Relaxed crystal structures

TaWO5 (P21/m), relaxed in r2SCAN+U:
{"group": "P2_1/m", "cell": {"a": 12.7, "b": 3.881, "c": 3.896, "beta": 89.33}, "sites": [["W", "2e", 0.0984, 0.25, 0.0763], ["Ta", "2e", 0.3957, 0.25, 0.9658], ["O", "2e", 0.934, 0.25, 0.0001], ["O", "2e", 0.2466, 0.25, 0.0056], ["O", "2e", 0.5654, 0.25, 0.0022], ["O", "2e", 0.0946, 0.25, 0.5269], ["O", "2e", 0.396, 0.25, 0.4921]]}

TaWO4 (Pmn21), relaxed in r2SCAN+U:
{"group": "Pmn2_1", "cell": {"a": 3.077, "b": 9.702, "c": 4.811}, "sites": [["W", "2a", 0, 0.8786, 0], ["Ta", "2a", 0, 0.3703, -0.007], ["O", "2a", 0, 0.0278, 0.2898], ["O", "2a", 0, 0.7138, 0.6997], ["O", "2a", 0, 0.5233, 0.3107], ["O", "2a", 0, 0.2335, 0.7155]]}

Ta2W2O9 (C2/m), relaxed in r2SCAN+U:
{"group": "C2/m", "cell": {"a": 13.055, "b": 3.866, "c": 14.296, "beta": 97.26}, "sites": [["W", "4i", 0.7839, 0, 0.0988], ["W", "4i", 0.0846, 0, 0.0879], ["Ta", "4i", 0.8356, 0, 0.3702], ["Ta", "4i", 0.1252, 0, 0.3579], ["O", "4i", 0.9289, 0, 0.057], ["O", "4i", 0.2495, 0, 0.0641], ["O", "4i", 0.6192, 0, 0.0966], ["O", "4i", 0.8174, 0, 0.2274], ["O", "4i", 0.1026, 0, 0.2268], ["O", "4i", 0.9813, 0, 0.3695], ["O", "4i", 0.2963, 0, 0.3603], ["O", "4i", 0.6652, 0, 0.3621], ["O", "4i", 0.154, 0, 0.4991]]}

TaWO5 (Pba2), relaxed in r2SCAN+U:
{"group": "Pba2", "cell": {"a": 6.234, "b": 7.289, "c": 7.624}, "sites": [["W", "4c", 0.2742, 0.1064, 0.02], ["Ta", "4c", 0.2735, 0.1206, 0.5205], ["O", "2a", 0, 0, -0.0049], ["O", "2a", 0, 0, 0.5103], ["O", "4c", 0.606, 0.1442, 0.0052], ["O", "4c", 0.608, 0.1433, 0.5063], ["O", "4c", 0.293, 0.1415, 0.2555], ["O", "4c", 0.2937, 0.1382, 0.7608]]}

TaWO5 (P21/c), relaxed in r2SCAN+U:
{"group": "P2_1/c", "cell": {"a": 12.836, "b": 4.892, "c": 5.455, "beta": 104.34}, "sites": [["W", "4e", 0.8907, 0.9956, 0.2703], ["Ta", "4e", 0.3895, 0.4943, 0.2639], ["O", "4e", 0.7506, 0.852, 0.2541], ["O", "4e", 0.8617, 0.1932, 0.9862], ["O", "4e", 0.0493, 0.1687, 0.3819], ["O", "4e", 0.3587, 0.6951, 0.9682], ["O", "4e", 0.5449, 0.6784, 0.3725]]}
